Relaxed structures from a DFT study of an O vacancy near the interface of monoclinic HfO2(001) on amorphous SiO2

They can include metastable forms and reference structures, such as a clean host or a free molecule. Learned potentials proposed many of the starting structures, and made any amorphous part.

A periodic cell (Hf50O177Si39, charge +2), relaxed in r2SCAN:
266
Lattice="11.4649 0 0 0.1224 11.5557 0 0 0 26.6217" pbc="T T T"
O 3.033 8.591 0.045
O 10.835 1.673 0.055
O 0.484 4.097 0.123
O 7.994 8.839 0.074
O 3.462 11.383 0.064
O 1.456 6.684 0.165
O 6.525 4.299 0.344
O 3.481 4.69 0.385
O 9.743 5.376 0.408
O 0.716 9.278 0.504
O 5.388 7.161 0.559
O 7.506 0.257 0.669
Hf 5.715 11.478 0.838
Hf 10.073 9.022 0.965
Hf 3.579 6.759 1.168
Hf 0.885 2.265 1.325
Hf 9.236 0.753 1.357
Hf 8.117 4.498 1.375
Hf 5.092 3.524 1.523
Hf 2.498 10.107 1.509
Hf 0.207 5.611 1.599
Hf 6.823 7.96 1.604
O 1.369 0.378 1.75
O 8.559 2.633 1.781
O 5.975 9.742 1.922
O 10.75 7.367 1.982
O 10.275 10.673 2.348
O 5.604 1.595 2.423
O 7.809 6.251 2.375
O 4.486 5.364 2.475
O 0.95 3.848 2.589
O 3.35 8.37 2.551
O 10.927 1.746 2.725
O 8.681 8.68 2.675
O 4.019 11.035 2.673
O 1.9 6.215 2.75
O 3.452 2.876 2.913
O 6.617 3.978 2.895
O 10.246 5.072 3.078
O 8.258 0.514 3.244
O 1.367 9.775 3.245
O 5.894 7.587 3.435
Hf 0.289 0.005 3.662
Hf 9.48 6.976 3.695
Hf 7.261 2.205 3.766
Hf 2.724 4.608 3.804
Hf 4.918 9.384 3.755
Hf 4.025 1.136 3.973
Hf 6.169 5.686 4.137
Hf 8.726 10.28 4.095
Hf 10.905 3.378 4.174
Hf 1.815 7.956 4.157
O 2.013 0.814 4.378
O 8.951 2.991 4.537
O 11.272 7.52 4.532
O 6.715 10.014 4.475
O 4.361 5.039 4.867
O 5.89 1.296 5.023
O 8.172 5.94 5.027
O 10.601 10.571 5.014
O 1.351 3.671 5.112
O 3.69 8.267 5.144
O 11.228 1.493 5.326
O 8.996 8.383 5.343
O 4.405 10.767 5.307
O 6.678 3.733 5.422
O 2.117 6.12 5.413
O 3.63 2.205 5.77
O 10.525 4.486 5.885
O 1.388 9.006 5.879
O 8.316 11.345 5.885
O 5.935 6.654 5.992
Hf 1.648 1.762 6.294
Hf 10.877 8.622 6.342
Hf 6.31 10.987 6.304
Hf 8.506 4.079 6.353
Hf 3.945 6.339 6.484
Hf 9.934 0.447 6.709
Hf 5.335 2.81 6.743
Hf 3.144 9.674 6.74
Hf 0.789 5.089 6.811
Hf 7.691 7.354 6.755
O 2.202 11.482 7.029
O 6.746 9.146 7.099
O 9.031 2.277 7.151
O 11.367 6.892 7.246
O 4.51 4.606 7.352
O 6.217 1.088 7.639
O 10.899 10.29 7.607
O 1.667 3.371 7.703
O 8.583 5.687 7.72
O 4.008 7.985 7.781
O 0.129 1.296 7.939
O 4.803 10.532 7.915
O 7.053 3.634 8.019
O 9.361 8.206 8.006
O 2.455 5.911 8.067
O 8.822 0.085 8.48
O 4.209 2.4 8.492
O 1.999 9.305 8.473
O 11.135 4.71 8.585
O 6.639 7.022 8.642
Hf 7.924 1.884 8.916
Hf 1.093 11.119 8.876
Hf 3.332 4.211 9.041
Hf 5.673 8.813 8.951
Hf 10.219 6.532 9.069
Hf 4.694 0.608 9.286
Hf 9.37 9.841 9.345
Hf 0.153 2.903 9.377
Hf 7.077 5.215 9.452
Hf 2.481 7.581 9.48
O 2.707 0.227 9.682
O 7.391 9.529 9.73
O 9.645 2.418 9.89
O 0.521 7.098 9.93
O 5.098 4.836 9.956
O 6.574 0.859 10.241
O 11.247 10.144 10.178
O 1.999 3.179 10.312
O 8.951 5.38 10.364
O 4.424 7.74 10.397
O 0.459 0.998 10.534
O 7.341 3.295 10.546
O 5.132 10.241 10.513
O 2.827 5.612 10.67
O 9.679 7.928 10.709
O 4.298 1.654 11.053
O 2.094 8.859 11.1
O 8.947 10.989 11.104
O 11.236 3.897 11.249
Hf 2.298 1.21 11.535
O 6.704 6.14 11.511
Hf 9.201 3.631 11.601
Hf 7.046 10.482 11.606
Hf 4.695 5.919 11.681
Hf 0.091 8.265 11.716
Hf 10.603 0.009 11.813
Hf 6.112 2.219 11.799
Hf 3.848 9.477 11.907
Hf 1.527 4.606 12.057
Hf 8.384 7.05 12.377
O 7.534 8.796 12.381
O 3.015 11.151 12.368
O 4.986 3.862 12.541
O 1.436 6.897 12.584
O 10.967 9.859 12.685
O 9.613 1.676 12.805
O 2.505 2.894 12.84
O 7.187 0.686 12.871
O 3.982 7.723 13.012
O 0.659 0.663 13.138
O 7.583 3.094 13.058
O 9.324 4.971 13.071
O 5.431 10.498 13.099
O 10.447 7.106 13.19
O 3.255 5.405 13.309
O 4.741 1.582 13.596
Si 3.956 3.081 13.556
Si 2.687 6.902 13.609
Si 8.219 1.723 13.656
O 0.437 4.803 13.674
Si 10.548 5.611 13.941
Si 4.979 0.039 14.247
O 7.971 6.921 14.333
O 1.551 9.831 14.26
Si 0.768 11.291 14.457
O 10.722 11.014 15.039
O 3.782 3.452 15.074
O 2.271 7.422 15.087
O 3.873 11.055 15.109
O 8.147 1.7 15.28
O 6.099 0.241 15.381
O 10.326 5.412 15.537
Si 1.553 8.81 15.534
O 8.89 9.085 15.547
O 1.446 0.43 15.707
Si 8.092 7.667 15.737
O 11.465 8.629 15.925
Si 10.284 9.757 15.982
Si 6.829 1.392 16.228
O 6.619 7.924 16.336
Si 2.821 11.147 16.317
O 5.916 2.736 16.448
Si 4.517 3.575 16.489
O 4.669 5.17 16.725
O 2.36 9.624 16.697
O 8.804 6.835 16.967
Si 10.073 5.849 17.065
O 10.167 10.303 17.486
O 3.3 0.359 17.596
O 3.444 3.015 17.552
O 11.361 6.639 17.636
O 4.409 7.714 17.581
O 7.144 0.765 17.685
Si 5.922 8.315 17.718
Si 3.985 6.161 17.812
O 2.397 6.005 17.937
O 6.164 9.89 17.912
O 9.866 4.646 18.193
Si 2.956 1.735 18.388
O 1.375 1.775 18.715
Si 1.04 6.371 18.724
Si 6.942 11.077 18.695
O 6.482 7.595 19.097
Si 9.968 10.558 19.05
O 4.643 5.667 19.217
O 8.368 10.643 19.348
O 10.628 0.362 19.444
Si 10.581 4.373 19.647
O 1.26 7.679 19.625
O 3.854 1.766 19.722
O 0.526 5.163 19.685
Si 0.253 1.475 19.851
Si 5.89 6.359 19.928
O 10.628 9.341 19.911
O 5.896 11.461 19.864
O 10.855 2.837 20.04
O 7.075 5.269 20.189
O 1.671 10.113 20.376
Si 0.617 8.88 20.465
Si 4.679 0.762 20.663
O 9.6 4.951 20.865
O 1.069 0.987 21.194
Si 8.094 4.821 21.346
O 5.303 6.731 21.435
Si 2.078 11.2 21.511
O 3.682 11.458 21.469
O 5.582 1.656 21.654
O 7.735 3.349 21.932
O 0.48 8.425 22.029
O 5.337 4.162 22.318
Si 6.282 2.815 22.454
Si 5.67 5.687 22.577
O 7.477 5.89 22.612
O 1.678 10.542 22.951
Si 0.717 9.288 23.378
O 10.747 9.782 23.924
O 6.364 2.295 23.994
O 5.646 6.18 24.11
Si 7.185 6.732 24.171
O 10.114 0.722 24.299
O 7.091 8.303 24.269
O 11.463 2.913 24.432
O 3.888 1.119 24.464
O 8.261 10.505 24.501
O 1.375 8.396 24.569
O 1.945 4.612 24.719
O 10.847 5.48 24.673
O 4.325 3.621 24.795
Si 9.814 10.779 24.764
Si 5.064 2.182 24.94
O 1.223 0.604 25.128
Si 11.281 1.46 25.096
Si 0.4 4.318 25.112
O 8.293 6.087 25.094
Si 7.275 9.543 25.354
Si 2.759 0.857 25.598
Si 3.032 3.918 25.678
Si 9.814 6.263 25.659
O 5.952 10.312 25.806
O 10.284 7.746 25.944
Si 1.517 8.206 26.164
O 2.499 2.405 26.321
O 10.02 10.738 26.38
O 5.269 1.904 26.522

A periodic cell (Hf50O177Si39), relaxed in r2SCAN:
266
Lattice="11.4649 0 0 0.1224 11.5557 0 0 0 26.6217" pbc="T T T"
O 10.54 1.885 0.076
O 2.921 8.658 0.07
O 7.995 8.837 0.106
O 3.491 11.294 0.085
O 1.246 6.736 0.196
O 6.221 4.148 0.291
O 2.82 2.255 0.527
O 9.729 5.267 0.499
O 0.627 9.311 0.502
O 7.494 0.241 0.634
O 5.518 7.014 0.718
Hf 5.718 11.396 0.705
Hf 3.606 6.794 0.904
Hf 10.039 9.013 0.965
Hf 0.826 2.233 1.204
Hf 7.825 4.487 1.228
Hf 9.173 0.789 1.389
Hf 4.768 3.205 1.369
Hf 2.443 10.094 1.544
Hf 0.188 5.579 1.557
O 3.648 4.916 1.718
Hf 6.872 7.981 1.671
O 1.221 0.308 1.765
O 8.355 2.683 1.802
O 5.902 9.715 1.894
O 10.673 7.348 1.985
O 5.512 1.452 2.367
O 7.796 6.162 2.442
O 10.17 10.685 2.389
O 0.945 3.773 2.517
O 3.327 8.345 2.544
O 10.851 1.745 2.725
O 8.659 8.665 2.716
O 6.336 4.022 2.809
O 1.698 6.268 2.824
O 3.904 10.966 2.763
O 3.583 2.864 3.214
O 10.363 5.111 3.209
O 8.184 0.558 3.277
O 1.287 9.736 3.269
O 5.923 7.569 3.48
Hf 0.245 0.002 3.645
Hf 7.173 2.289 3.676
Hf 2.651 4.622 3.686
Hf 9.534 6.963 3.698
Hf 4.871 9.344 3.74
Hf 4.006 1.06 4.017
Hf 10.887 3.354 4.138
Hf 1.803 7.929 4.119
Hf 8.7 10.301 4.088
Hf 6.35 5.682 4.162
O 1.969 0.792 4.394
O 8.884 3.039 4.497
O 4.351 5.389 4.466
O 6.685 10.024 4.452
O 11.258 7.556 4.556
O 5.895 1.314 5.029
O 10.577 10.551 5.037
O 1.337 3.639 5.081
O 8.25 5.927 5.101
O 3.677 8.247 5.147
O 11.178 1.468 5.329
O 4.4 10.724 5.339
O 6.627 3.779 5.38
O 2.093 6.077 5.412
O 8.978 8.384 5.368
O 3.621 2.049 5.894
O 10.524 4.381 5.948
O 1.389 8.967 5.914
O 8.305 11.299 5.918
O 5.983 6.589 6.043
Hf 1.617 1.737 6.276
Hf 8.506 4.053 6.339
Hf 10.876 8.617 6.337
Hf 6.304 10.959 6.291
Hf 3.953 6.355 6.372
Hf 9.927 0.416 6.701
Hf 5.341 2.749 6.711
Hf 3.129 9.653 6.734
Hf 0.795 5.064 6.778
Hf 7.724 7.347 6.778
O 2.157 11.446 7.032
O 8.992 2.236 7.129
O 4.388 4.533 7.136
O 6.735 9.123 7.098
O 11.331 6.853 7.227
O 10.898 10.275 7.634
O 6.227 1.047 7.651
O 1.671 3.351 7.7
O 8.591 5.653 7.756
O 4.021 7.954 7.758
O 0.116 1.288 7.946
O 4.798 10.518 7.928
O 7.035 3.624 7.992
O 2.461 5.917 8.037
O 9.366 8.192 8.032
O 8.836 0.076 8.51
O 4.294 2.43 8.538
O 2.023 9.299 8.499
O 11.169 4.704 8.616
O 6.68 7.031 8.678
Hf 7.924 1.868 8.901
Hf 5.677 8.803 8.939
Hf 1.099 11.109 8.873
Hf 3.333 4.208 8.971
Hf 10.237 6.51 9.067
Hf 4.71 0.595 9.28
Hf 0.167 2.891 9.367
Hf 7.114 5.203 9.427
Hf 2.498 7.554 9.449
Hf 9.382 9.829 9.353
O 2.714 0.25 9.667
O 7.397 9.529 9.732
O 9.645 2.428 9.874
O 5.106 4.891 9.86
O 0.532 7.106 9.911
O 6.594 0.839 10.247
O 11.261 10.126 10.195
O 2.03 3.173 10.299
O 8.974 5.359 10.38
O 4.434 7.731 10.389
O 0.469 0.989 10.544
O 7.337 3.288 10.535
O 5.138 10.229 10.511
O 2.835 5.598 10.63
O 9.686 7.907 10.734
O 4.32 1.607 11.076
O 2.108 8.843 11.1
O 8.963 10.963 11.128
O 11.255 3.864 11.258
Hf 2.317 1.207 11.532
O 6.723 6.123 11.53
Hf 9.215 3.628 11.592
Hf 4.714 5.919 11.625
Hf 7.054 10.467 11.602
Hf 0.105 8.255 11.703
Hf 6.131 2.197 11.792
Hf 10.746 11.544 11.822
Hf 3.849 9.467 11.896
Hf 1.556 4.588 12.025
Hf 8.396 7.044 12.422
O 7.532 8.781 12.396
O 3.009 11.138 12.36
O 5.004 3.851 12.481
O 1.451 6.872 12.551
O 10.988 9.84 12.696
O 9.631 1.657 12.801
O 7.201 0.67 12.876
O 2.536 2.888 12.854
O 3.993 7.72 13.006
O 7.603 3.077 13.054
O 9.347 4.954 13.089
O 5.439 10.507 13.088
O 0.672 0.65 13.157
O 10.47 7.091 13.198
O 3.283 5.395 13.259
Si 3.996 3.106 13.548
O 4.762 1.594 13.623
Si 2.7 6.883 13.578
Si 8.24 1.705 13.65
O 0.475 4.786 13.651
Si 10.59 5.593 13.937
Si 4.999 0.037 14.248
O 1.563 9.803 14.258
O 8.004 6.946 14.396
Si 0.785 11.265 14.464
O 3.915 3.567 15.05
O 10.734 10.998 15.042
O 2.259 7.379 15.057
O 3.889 11.032 15.092
O 8.178 1.665 15.274
O 6.118 0.217 15.388
O 10.405 5.4 15.535
Si 1.555 8.768 15.522
O 8.879 9.106 15.627
O 1.468 0.379 15.726
Si 8.147 7.649 15.828
O 11.464 8.61 15.915
Si 10.301 9.755 16.008
Si 6.87 1.355 16.237
Si 2.851 11.089 16.314
O 5.968 2.7 16.456
Si 4.582 3.556 16.508
O 6.709 7.795 16.538
O 2.388 9.562 16.678
O 4.77 5.112 16.886
O 8.963 6.849 17.004
Si 10.21 5.837 17.073
O 3.463 2.911 17.467
O 10.255 10.324 17.505
O 3.352 0.267 17.599
O 11.518 6.614 17.621
O 7.199 0.736 17.693
O 4.46 7.679 17.655
Si 5.961 8.295 17.867
O 6.237 9.882 17.893
O 2.502 5.939 18.047
Si 4.091 6.123 17.96
O 9.996 4.624 18.169
Si 3.026 1.66 18.371
O 1.452 1.697 18.711
Si 7.001 11.05 18.715
Si 1.135 6.363 18.781
Si 10.044 10.56 19.074
O 4.733 5.7 19.38
O 6.376 7.751 19.36
O 8.439 10.625 19.355
O 10.691 0.361 19.483
O 1.355 7.702 19.645
O 3.952 1.733 19.678
Si 10.637 4.365 19.666
O 0.571 5.19 19.743
Si 0.337 1.464 19.868
O 10.741 9.354 19.912
O 5.943 11.4 19.882
O 10.968 2.831 20.018
Si 5.865 6.471 20.227
O 7.152 5.529 20.426
O 1.799 10.138 20.445
Si 0.727 8.911 20.491
Si 4.797 0.797 20.681
O 9.638 4.877 20.83
O 1.152 1.008 21.217
O 5.793 1.727 21.531
Si 8.213 5.056 21.542
O 3.78 11.553 21.547
Si 2.178 11.247 21.581
O 5.153 6.775 21.674
O 0.559 8.478 22.05
O 7.659 3.634 22.145
O 5.072 4.16 22.091
Si 6.178 3.013 22.4
O 8.302 6.221 22.687
Si 4.86 5.621 22.81
O 1.721 10.613 23.022
Si 0.756 9.336 23.407
O 6.06 2.486 23.934
O 6.057 5.772 23.91
Si 7.422 6.595 24.011
O 10.792 9.825 23.956
O 1.833 4.787 24.229
O 10.161 0.731 24.326
O 7.13 8.156 24.277
O 11.412 2.985 24.374
Si 3.38 5.184 24.523
O 8.307 10.421 24.504
O 3.566 1.414 24.601
O 1.362 8.403 24.58
O 10.811 5.491 24.73
Si 9.834 10.794 24.803
Si 4.832 2.411 24.953
Si 0.488 4.385 25.003
O 4.131 3.852 25.14
Si 11.156 1.634 25.184
O 8.224 6.012 25.301
Si 7.308 9.413 25.303
O 3.519 6.308 25.626
O 1.16 1.028 25.67
O 5.976 10.192 25.733
Si 9.773 6.192 25.75
Si 2.789 1.06 25.983
O 10.208 7.708 25.994
Si 1.422 8.221 26.179
O 5.268 1.794 26.4
O 10.016 10.787 26.42
O 0.685 4.1 26.614

A periodic cell (Hf50O177Si39, charge +1, net moment 1 μB), relaxed in r2SCAN:
266
Lattice="11.4649 0 0 0.1224 11.5557 0 0 0 26.6217" pbc="T T T"
O 10.556 1.877 0.078
O 2.927 8.657 0.072
O 7.995 8.817 0.102
O 3.502 11.292 0.09
O 1.282 6.725 0.177
O 6.251 4.153 0.294
O 2.832 2.264 0.507
O 9.732 5.261 0.47
O 0.632 9.304 0.51
O 7.497 0.211 0.667
O 5.471 7.016 0.755
Hf 5.716 11.377 0.766
Hf 3.564 6.822 0.994
Hf 10.042 9.01 0.975
Hf 0.837 2.223 1.212
Hf 7.852 4.467 1.244
Hf 9.18 0.773 1.401
Hf 4.808 3.203 1.403
Hf 2.453 10.098 1.549
Hf 0.195 5.579 1.561
O 3.655 4.897 1.683
Hf 6.876 7.951 1.675
O 1.239 0.307 1.762
O 8.371 2.663 1.808
O 5.931 9.692 1.913
O 10.688 7.339 1.979
O 5.53 1.44 2.386
O 7.808 6.147 2.44
O 10.187 10.671 2.392
O 0.957 3.775 2.509
O 3.349 8.336 2.545
O 10.869 1.737 2.726
O 8.669 8.651 2.714
O 3.94 10.959 2.747
O 6.349 4.003 2.813
O 1.746 6.274 2.787
O 3.603 2.861 3.217
O 10.375 5.104 3.195
O 8.208 0.55 3.292
O 1.313 9.734 3.273
O 5.945 7.56 3.493
Hf 7.192 2.274 3.699
Hf 2.658 4.61 3.692
Hf 9.542 6.958 3.706
Hf 0.378 11.553 3.658
Hf 4.898 9.337 3.757
Hf 4.02 1.051 4.033
Hf 10.898 3.347 4.146
Hf 1.811 7.925 4.136
Hf 8.714 10.287 4.101
Hf 6.362 5.669 4.177
O 1.984 0.784 4.391
O 8.899 3.037 4.498
O 4.359 5.385 4.452
O 6.7 10.02 4.46
O 11.271 7.547 4.551
O 5.909 1.307 5.04
O 10.593 10.545 5.039
O 1.351 3.633 5.075
O 8.265 5.923 5.101
O 3.688 8.244 5.145
O 11.192 1.463 5.327
O 4.413 10.723 5.337
O 6.641 3.773 5.383
O 2.1 6.072 5.398
O 8.992 8.379 5.365
O 3.632 2.042 5.895
O 10.536 4.379 5.944
O 1.399 8.959 5.916
O 8.318 11.288 5.925
O 5.992 6.574 6.047
Hf 1.629 1.732 6.285
Hf 10.884 8.614 6.346
Hf 6.316 10.956 6.305
Hf 8.518 4.05 6.351
Hf 3.96 6.35 6.376
Hf 9.938 0.413 6.712
Hf 5.353 2.746 6.723
Hf 3.14 9.651 6.743
Hf 0.804 5.062 6.785
Hf 7.731 7.343 6.787
O 2.167 11.442 7.032
O 9.003 2.233 7.13
O 4.392 4.527 7.13
O 6.741 9.116 7.096
O 11.342 6.85 7.226
O 10.908 10.269 7.636
O 6.237 1.041 7.658
O 1.679 3.346 7.697
O 8.6 5.648 7.758
O 4.03 7.948 7.755
O 0.127 1.283 7.946
O 4.806 10.514 7.929
O 7.043 3.619 7.993
O 2.468 5.913 8.031
O 9.374 8.188 8.027
O 8.848 0.075 8.513
O 4.301 2.428 8.539
O 2.032 9.296 8.498
O 11.177 4.701 8.613
O 6.691 7.03 8.678
Hf 7.932 1.865 8.91
Hf 5.684 8.8 8.946
Hf 1.107 11.106 8.88
Hf 3.339 4.205 8.975
Hf 10.245 6.508 9.071
Hf 4.716 0.592 9.289
Hf 0.173 2.888 9.372
Hf 7.118 5.202 9.435
Hf 9.388 9.824 9.36
Hf 2.505 7.552 9.454
O 2.721 0.248 9.669
O 7.401 9.533 9.728
O 9.653 2.426 9.877
O 5.109 4.889 9.856
O 0.538 7.103 9.913
O 11.269 10.126 10.198
O 6.601 0.84 10.252
O 2.037 3.174 10.298
O 8.982 5.365 10.386
O 4.441 7.731 10.387
O 0.475 0.989 10.545
O 7.346 3.288 10.538
O 5.144 10.229 10.514
O 2.839 5.6 10.628
O 9.692 7.915 10.724
O 4.325 1.607 11.079
O 2.115 8.844 11.098
O 8.968 10.963 11.129
O 11.26 3.863 11.258
Hf 2.321 1.208 11.538
O 6.726 6.119 11.515
Hf 9.222 3.626 11.598
Hf 4.716 5.919 11.626
Hf 7.059 10.47 11.607
Hf 0.111 8.261 11.703
Hf 6.136 2.2 11.796
Hf 10.749 11.55 11.824
Hf 3.855 9.47 11.9
Hf 1.557 4.592 12.029
Hf 8.4 7.04 12.403
O 7.532 8.776 12.384
O 3.013 11.139 12.363
O 5.007 3.855 12.478
O 1.455 6.877 12.553
O 10.992 9.845 12.698
O 9.633 1.662 12.805
O 7.206 0.673 12.882
O 2.538 2.892 12.854
O 4 7.719 13.004
O 7.605 3.081 13.057
O 9.35 4.955 13.089
O 5.444 10.512 13.092
O 0.675 0.654 13.156
O 10.47 7.095 13.188
O 3.285 5.396 13.258
Si 3.998 3.114 13.547
O 4.763 1.601 13.627
Si 2.705 6.885 13.578
Si 8.242 1.711 13.656
O 0.476 4.792 13.654
Si 10.591 5.601 13.934
Si 5.001 0.044 14.251
O 1.567 9.806 14.256
O 7.989 6.936 14.372
Si 0.785 11.267 14.462
O 3.918 3.585 15.046
O 10.736 10.997 15.044
O 2.268 7.382 15.059
O 3.895 11.036 15.099
O 8.175 1.682 15.281
O 6.118 0.23 15.393
O 10.403 5.423 15.533
Si 1.56 8.77 15.518
O 8.886 9.093 15.601
O 1.467 0.383 15.722
Si 8.125 7.652 15.794
O 11.469 8.606 15.909
Si 10.301 9.747 15.997
Si 6.865 1.372 16.238
Si 2.847 11.091 16.311
O 5.958 2.713 16.469
Si 4.57 3.565 16.509
O 6.677 7.847 16.476
O 2.386 9.565 16.679
O 4.752 5.119 16.906
O 8.897 6.832 16.989
Si 10.165 5.846 17.067
O 3.438 2.921 17.456
O 10.233 10.301 17.501
O 3.332 0.273 17.604
O 11.448 6.644 17.647
O 4.437 7.697 17.63
O 7.191 0.754 17.698
Si 5.935 8.325 17.811
Si 4.043 6.149 17.937
O 6.193 9.911 17.887
O 2.454 5.966 18.014
O 9.959 4.623 18.158
Si 2.988 1.67 18.355
O 1.414 1.709 18.693
Si 6.979 11.067 18.707
Si 1.092 6.373 18.772
Si 10.015 10.551 19.064
O 6.39 7.753 19.291
O 8.409 10.617 19.346
O 4.658 5.755 19.389
O 10.659 0.356 19.471
Si 10.61 4.362 19.645
O 3.904 1.749 19.673
O 0.545 5.182 19.728
O 1.331 7.695 19.656
Si 0.301 1.463 19.85
O 10.708 9.35 19.919
O 5.928 11.43 19.884
O 10.926 2.829 20.013
Si 5.862 6.492 20.146
O 7.101 5.498 20.375
O 1.765 10.136 20.439
Si 0.695 8.909 20.491
Si 4.748 0.802 20.66
O 9.606 4.885 20.816
O 1.12 1.013 21.201
O 5.712 1.76 21.528
Si 8.176 5.063 21.498
O 3.746 11.552 21.533
O 5.206 6.818 21.645
Si 2.14 11.251 21.567
O 7.6 3.659 22.127
O 0.541 8.473 22.053
O 5.009 4.177 22.184
Si 6.151 2.999 22.413
O 8.198 6.24 22.637
Si 4.987 5.678 22.756
O 1.688 10.624 23.014
Si 0.738 9.338 23.405
O 6.089 2.466 23.942
O 6.004 5.845 23.974
Si 7.421 6.647 24.009
O 10.77 9.806 23.96
O 1.856 4.731 24.243
O 10.165 0.721 24.327
O 7.115 8.195 24.27
O 11.401 2.971 24.366
O 8.293 10.444 24.521
O 3.594 1.407 24.611
O 1.365 8.413 24.577
Si 3.326 5.093 24.739
O 10.829 5.499 24.706
Si 9.828 10.789 24.81
Si 4.882 2.349 24.977
Si 0.461 4.363 25.004
O 4.208 3.832 25.128
Si 11.162 1.616 25.186
O 8.247 6.03 25.25
Si 7.298 9.438 25.325
O 3.56 6.352 25.602
O 1.174 1.02 25.652
Si 9.787 6.2 25.735
O 5.964 10.199 25.762
Si 2.795 1.051 25.988
O 10.231 7.707 25.99
Si 1.426 8.227 26.176
O 5.305 1.786 26.428
O 10.019 10.779 26.425
O 0.695 4.101 26.603
